Relaxed surfaces of TiTa2O7 (I-4m2)

Miller indices refer to the conventional cell with roughly a = 3.8 Å, c = 17.6 Å. A slab's termination, or an adsorbate's site, needn't be the most stable one. Unless it was free, the lattice is the bulk crystal's, which may come from another functional.

A (101) slab (42 O, 12 Ta and 6 Ti atoms), relaxed in r2SCAN+rVV10 with the first 22 atoms held:
60
Lattice="7.6701 0 0 -1.9175 9.0594 0 0 0 26.1445" pbc="T T F"
O 1.918 1.256 11.198
O 5.753 1.256 11.198
O 1.918 5.476 12.112
O 5.753 5.476 12.112
Ti 1.918 7.436 12.537
Ti 5.753 7.436 12.537
O 0 7.817 12.619
O 3.835 7.817 12.619
O 0 0.337 12.961
O 3.835 0.337 12.961
Ta 1.918 0.84 13.07
Ta 5.753 0.84 13.07
O 1.918 2.703 13.474
O 5.753 2.703 13.474
O 0 4.556 13.875
Ta 1.918 4.566 13.877
O 3.835 4.556 13.875
Ta 5.753 4.566 13.877
O 1.918 6.649 14.328
O 5.753 6.649 14.328
O 1.918 0.444 14.946
O 5.753 0.444 14.946
O 1.909 2.094 7.351
O 1.923 6.413 8.408
O 5.746 6.404 8.386
O -0.002 8.607 8.746
O 3.838 8.664 8.712
Ti 1.895 8.124 8.944
Ti 5.783 8.134 8.944
O -0.058 1.183 9.047
O 3.898 1.199 9.038
Ta 1.92 1.697 9.04
Ta 5.753 1.578 9.429
O 5.762 3.486 9.409
O 1.909 3.55 9.656
Ta 5.748 5.349 10.004
Ta 1.914 5.35 10.061
O -0.017 5.405 10.191
O 3.849 5.385 10.191
O 5.742 7.518 10.604
O 1.933 7.558 10.625
O 1.924 4.437 15.869
O 5.745 4.599 15.875
Ti 1.966 6.734 16.353
Ti 5.745 6.703 16.381
O 0.015 7.114 16.431
O 3.834 7.114 16.417
Ta 1.923 0.126 16.705
O 1.877 8.647 16.892
O 5.816 8.662 16.915
Ta 5.769 0.134 17.075
O 5.775 2.078 17.151
O 1.935 1.863 17.434
Ta 1.919 3.911 17.641
Ta 5.752 3.909 17.62
O 1.934 5.801 17.943
O 5.768 5.856 17.969
O 0.018 3.794 18.098
O 3.84 3.79 18.098
O 3.818 8.965 18.797

A (001) slab (28 O, 8 Ta and 4 Ti atoms), relaxed in r2SCAN+rVV10:
40
Lattice="5.4236 0 0 0 5.4236 0 0 0 32.6083" pbc="T T F"
O 1.356 1.356 7.303
Ta 1.356 1.356 9.009
O 2.789 2.789 9.091
O 5.346 5.346 9.091
Ta 4.068 4.068 9.612
O 2.664 0.047 9.876
O 0.047 2.664 9.876
O 4.068 4.068 11.49
O 1.356 1.356 11.667
Ti 2.632 0.08 11.883
Ti 0.08 2.632 11.883
O 4.068 1.356 12.26
O 1.356 4.068 12.26
O 5.363 2.773 13.888
O 2.773 5.363 13.888
O 0.068 0.068 14.402
Ta 4.068 1.356 14.399
O 2.643 2.643 14.402
Ta 1.356 4.068 14.399
O 4.068 1.356 16.304
O 1.356 4.068 16.304
Ta 4.068 1.356 18.209
O 5.355 2.78 18.206
Ta 1.356 4.068 18.209
O 2.78 5.355 18.206
O 0.061 0.061 18.72
O 2.651 2.651 18.72
O 4.068 1.356 20.348
O 1.356 4.068 20.348
Ti 2.791 2.791 20.725
Ti 5.344 5.344 20.725
O 4.068 4.068 20.942
O 1.356 1.356 21.118
O 2.759 2.759 22.733
O 5.376 5.376 22.733
Ta 1.356 1.356 22.996
O 2.634 0.078 23.518
O 0.078 2.634 23.518
Ta 4.068 4.068 23.599
O 4.068 4.068 25.306

A (100) slab (42 O, 12 Ta and 6 Ti atoms), relaxed in r2SCAN+rVV10 with the first 20 atoms held:
60
Lattice="3.8351 0 0 0 17.7083 0 0 0 24.4876" pbc="T T F"
Ti 0 0 11.285
O 1.918 0.389 11.285
O 0 2.006 11.285
Ta 1.918 2.521 11.285
O 1.918 4.427 11.285
O 0 6.323 11.285
Ta 1.918 6.333 11.285
O 1.918 8.465 11.285
O 0 11.385 11.285
O 0 15.702 11.285
O 1.918 2.531 13.203
O 1.918 6.848 13.203
Ti 1.918 8.854 13.203
O 0 9.244 13.203
O 1.918 10.86 13.203
Ta 0 11.375 13.203
O 0 13.281 13.203
Ta 0 15.187 13.203
O 1.918 15.177 13.203
O 0 17.319 13.203
O 1.918 4.414 7.024
O 0 6.383 7.015
O 0 2.177 7.085
O 1.918 0.508 7.206
O 0 11.434 7.382
O 0 15.935 7.421
Ta 1.918 2.619 7.455
Ta 1.918 6.494 7.465
O 1.918 8.351 7.551
Ti 0 17.691 7.586
Ta 0 11.398 9.109
O 1.918 2.636 9.24
O 1.918 6.541 9.309
O 1.918 10.844 9.34
O 0 13.369 9.305
Ta 0 15.202 9.287
Ti 1.918 8.96 9.362
O 0 9.228 9.353
O 1.918 15.405 9.356
O 0 17.546 9.354
Ti 0 0.106 15.126
O 1.918 0.373 15.134
O 0 1.99 15.147
O 0 6.551 15.132
O 1.918 8.692 15.134
O 1.918 4.515 15.183
Ta 1.918 6.348 15.201
O 0 11.49 15.247
O 0 15.395 15.179
Ta 1.918 2.544 15.378
Ti 1.918 8.837 16.902
O 0 17.205 16.936
Ta 0 11.473 17.033
Ta 0 15.348 17.022
O 1.918 2.58 17.105
O 1.918 7.081 17.067
O 0 9.362 17.282
O 1.918 11.032 17.403
O 0 13.268 17.464
O 1.918 15.237 17.473

A (101) slab (70 O, 20 Ta and 10 Ti atoms), relaxed in r2SCAN+rVV10 with the first 38 atoms held:
100
Lattice="7.6701 0 0 -1.9175 9.0594 0 0 0 33.6408" pbc="T T F"
O 1.918 2.703 13.474
O 5.753 2.703 13.474
O 0 4.556 13.875
Ta 1.918 4.566 13.877
O 3.835 4.556 13.875
Ta 5.753 4.566 13.877
O 1.918 6.649 14.328
O 5.753 6.649 14.328
O 1.918 0.444 14.946
O 5.753 0.444 14.946
O 1.918 4.664 15.86
O 5.753 4.664 15.86
Ti 1.918 6.624 16.285
Ti 5.753 6.624 16.285
O 0 7.005 16.367
O 3.835 7.005 16.367
O 1.918 8.585 16.709
O 5.753 8.585 16.709
Ta 1.918 0.029 16.818
Ta 5.753 0.029 16.818
O 1.918 1.892 17.222
O 5.753 1.892 17.222
O 0 3.745 17.623
O 3.835 3.745 17.623
Ta 1.918 3.755 17.625
Ta 5.753 3.755 17.625
O 1.918 5.838 18.076
O 5.753 5.838 18.076
O 0 8.692 18.694
O 3.835 8.692 18.694
O 1.918 3.852 19.608
O 5.753 3.852 19.608
Ti 1.918 5.812 20.033
Ti 5.753 5.812 20.033
O 0 6.193 20.115
O 3.835 6.193 20.115
O 1.918 7.773 20.457
O 5.753 7.773 20.457
O 1.901 2.13 7.232
O 1.926 6.488 8.424
O 5.749 6.491 8.391
O 0 8.682 8.754
O 3.841 8.716 8.782
Ta 1.923 1.765 8.919
O -0.053 1.261 9.018
O 3.896 1.271 8.989
Ti 1.896 8.193 9.006
Ti 5.784 8.21 9.002
Ta 5.751 1.649 9.427
O 5.758 3.56 9.358
O 1.922 3.596 9.594
Ta 1.926 5.403 10.046
Ta 5.758 5.408 9.976
O -0.01 5.43 10.185
O 3.853 5.427 10.191
O 5.763 7.558 10.644
O 1.924 7.595 10.668
O 1.923 1.24 11.135
O 5.737 1.368 11.186
O 1.91 5.511 12.104
O 5.746 5.494 12.09
Ti 1.841 7.422 12.626
Ti 5.708 7.399 12.616
O -0.002 7.804 12.648
O 3.845 7.835 12.641
O -0.019 0.352 12.937
Ta 1.912 0.881 12.924
O 3.849 0.35 12.953
Ta 5.752 0.818 13.138
Ta -0.004 8.275 20.472
O 1.913 1.128 20.679
Ta 3.839 8.296 20.666
O 5.761 1.155 20.893
Ta 1.91 2.862 21.361
Ta 5.746 2.979 21.361
O 0.004 2.999 21.477
O 3.827 2.993 21.466
O 5.768 5.072 21.802
O 1.931 4.961 21.903
O 3.821 8.023 22.464
O -0.009 8.356 22.478
O 1.916 2.223 23.247
O 5.732 3.074 23.366
Ti 1.993 5.39 23.731
Ti 5.762 5.231 23.848
O 0.012 5.747 23.813
O 3.893 5.699 23.889
Ta 0.005 7.753 24.171
O 1.899 7.245 24.352
O 5.825 7.216 24.41
O 5.813 0.575 24.709
Ta 3.883 7.71 24.664
O 1.926 4.186 25.035
Ta 1.914 2.244 25.061
Ta 5.752 2.432 25.114
O 1.953 0.243 25.232
O 5.834 4.392 25.43
O 0.032 2.288 25.574
O 3.857 2.303 25.568
O 3.801 7.396 26.364

A (100) slab (63 O, 18 Ta and 9 Ti atoms), relaxed in r2SCAN+rVV10 with the first 30 atoms held:
90
Lattice="3.8351 0 0 0 17.7083 0 0 0 30.2402" pbc="T T F"
O 1.918 2.531 13.203
O 1.918 6.848 13.203
Ti 1.918 8.854 13.203
O 0 9.244 13.203
O 1.918 10.86 13.203
Ta 0 11.375 13.203
O 0 13.281 13.203
Ta 0 15.187 13.203
O 1.918 15.177 13.203
O 0 17.319 13.203
Ti 0 0 15.12
O 1.918 0.389 15.12
O 0 2.006 15.12
Ta 1.918 2.521 15.12
O 1.918 4.427 15.12
O 0 6.323 15.12
Ta 1.918 6.333 15.12
O 1.918 8.465 15.12
O 0 11.385 15.12
O 0 15.702 15.12
O 1.918 2.531 17.038
O 1.918 6.848 17.038
Ti 1.918 8.854 17.038
O 0 9.244 17.038
O 1.918 10.86 17.038
Ta 0 11.375 17.038
O 0 13.281 17.038
Ta 0 15.187 17.038
O 1.918 15.177 17.038
O 0 17.319 17.038
O 1.918 4.383 6.876
O 0 6.353 7.059
O 1.918 0.609 7.237
O 0 2.236 7.205
O 0 11.55 7.434
O 0 16.055 7.397
Ta 1.918 2.676 7.533
Ta 1.918 6.384 7.535
Ti 0 0.098 7.618
O 1.918 8.23 7.853
Ta 0 11.552 9.167
O 1.918 2.83 9.329
O 1.918 5.989 9.309
O 0 13.516 9.335
Ta 0 15.335 9.252
O 1.918 15.544 9.336
O 0 9.421 9.427
O 1.918 11.036 9.4
O 0 17.656 9.381
Ti 1.918 9.161 9.453
O 0 2.108 11.233
O 0 6.36 11.206
O 1.918 8.368 11.188
O 0 15.825 11.247
O 1.918 0.467 11.318
Ta 1.918 2.579 11.34
Ta 1.918 6.325 11.269
O 0 11.479 11.339
Ti 0 0.027 11.365
O 1.918 4.428 11.546
O 1.918 4.428 18.694
Ti 0 0.027 18.875
O 1.918 0.467 18.922
Ta 1.918 2.579 18.9
O 0 11.479 18.901
O 0 2.108 19.008
Ta 1.918 6.325 18.971
O 0 6.36 19.034
O 0 15.825 18.994
O 1.918 8.368 19.053
Ti 1.918 9.161 20.787
O 0 9.421 20.813
O 1.918 11.036 20.84
O 1.918 2.83 20.911
O 1.918 5.989 20.931
O 0 13.516 20.905
O 1.918 15.544 20.905
O 0 17.656 20.859
Ta 0 15.335 20.988
Ta 0 11.552 21.073
O 1.918 8.23 22.387
Ti 0 0.098 22.622
Ta 1.918 2.676 22.707
Ta 1.918 6.384 22.705
O 0 11.55 22.806
O 0 16.055 22.843
O 1.918 0.609 23.003
O 0 2.236 23.036
O 0 6.353 23.181
O 1.918 4.383 23.364
